Relaxed structures from a DFT study of Al(CH3) adsorbed on W(110)

They can include metastable forms and reference structures, such as a clean host or a free molecule. Learned potentials proposed many of the starting structures, and made any amorphous part.

A slab (AlCH3W64), relaxed in rev-vdW-DF2 with the first 32 atoms held:
69
Lattice="10.9878 0 0 -3.6626 10.3594 0 0 0 25" pbc="T T F"
W 0 0 6
W 2.747 0 6
W 5.494 0 6
W 8.241 0 6
W -0.916 2.59 6
W 1.831 2.59 6
W 4.578 2.59 6
W 7.325 2.59 6
W -1.831 5.18 6
W 0.916 5.18 6
W 3.663 5.18 6
W 6.41 5.18 6
W -2.747 7.769 6
W 0 7.769 6
W 2.747 7.769 6
W 5.494 7.769 6
W 0.916 1.295 8.243
W 3.663 1.295 8.243
W 6.41 1.295 8.243
W 9.156 1.295 8.243
W 0 3.885 8.243
W 2.747 3.885 8.243
W 5.494 3.885 8.243
W 8.241 3.885 8.243
W -0.916 6.475 8.243
W 1.831 6.475 8.243
W 4.578 6.475 8.243
W 7.325 6.475 8.243
W -1.831 9.064 8.243
W 0.916 9.064 8.243
W 3.663 9.064 8.243
W 6.41 9.064 8.243
W 8.233 0.006 10.495
W 10.982 0 10.489
W -0.916 2.59 10.491
W 1.827 2.589 10.489
W 4.578 2.59 10.486
W 7.329 2.591 10.489
W -1.826 5.179 10.489
W 0.924 5.174 10.495
W 3.662 5.184 10.489
W 6.416 5.189 10.468
W -2.747 7.769 10.487
W 0.002 7.764 10.489
W 2.747 7.769 10.491
W 5.492 7.774 10.489
W -0.922 10.35 10.468
W 1.832 10.355 10.489
W 7.319 6.466 12.641
W -1.825 9.073 12.642
W 3.631 1.25 12.651
W 0.905 1.305 12.663
W 6.385 1.313 12.711
W 9.146 1.294 12.66
W 0.011 3.886 12.66
W 2.772 3.867 12.712
W 5.526 3.93 12.651
W 8.252 3.875 12.662
W -0.916 6.475 12.657
W 1.834 6.464 12.66
W 4.565 6.481 12.663
W 0.929 9.058 12.662
W 3.66 9.075 12.66
W 6.41 9.064 12.658
Al 4.577 2.591 14.734
C 4.576 2.588 16.695
H 4.458 1.564 17.079
H 5.521 2.998 17.083
H 3.749 3.201 17.083

A slab (AlCH3W64), relaxed in rev-vdW-DF2 with the first 32 atoms held:
69
Lattice="10.9878 0 0 -3.6626 10.3594 0 0 0 25" pbc="T T F"
W 0 0 6
W 2.747 0 6
W 5.494 0 6
W 8.241 0 6
W -0.916 2.59 6
W 1.831 2.59 6
W 4.578 2.59 6
W 7.325 2.59 6
W -1.831 5.18 6
W 0.916 5.18 6
W 3.663 5.18 6
W 6.41 5.18 6
W -2.747 7.769 6
W 0 7.769 6
W 2.747 7.769 6
W 5.494 7.769 6
W 0.916 1.295 8.243
W 3.663 1.295 8.243
W 6.41 1.295 8.243
W 9.156 1.295 8.243
W 0 3.885 8.243
W 2.747 3.885 8.243
W 5.494 3.885 8.243
W 8.241 3.885 8.243
W -0.916 6.475 8.243
W 1.831 6.475 8.243
W 4.578 6.475 8.243
W 7.325 6.475 8.243
W -1.831 9.064 8.243
W 0.916 9.064 8.243
W 3.663 9.064 8.243
W 6.41 9.064 8.243
W 0 0 10.491
W 2.743 -0.001 10.489
W 5.494 0 10.486
W 8.245 0.001 10.489
W -0.91 2.59 10.489
W 1.84 2.584 10.495
W 4.578 2.594 10.489
W 7.332 2.599 10.468
W -1.831 5.18 10.487
W 0.918 5.175 10.489
W 3.663 5.18 10.491
W 6.408 5.185 10.489
W -0.007 7.76 10.468
W 2.748 7.765 10.489
W 5.486 7.775 10.495
W 8.235 7.77 10.489
W 8.235 3.876 12.641
W -0.91 6.483 12.641
W 0.926 1.296 12.66
W 3.688 1.277 12.712
W 6.442 1.34 12.651
W 9.167 1.285 12.662
W 0 3.885 12.658
W 2.749 3.874 12.66
W 5.481 3.891 12.663
W 1.844 6.468 12.662
W 4.576 6.485 12.66
W 7.326 6.474 12.657
W 0.884 9.019 12.651
W -1.842 9.074 12.663
W 3.638 9.082 12.711
W 6.399 9.063 12.66
Al 1.837 10.356 14.734
C 1.836 10.344 16.695
H 5.035 0.902 17.088
H 1.27 9.48 17.074
H 2.864 10.282 17.082
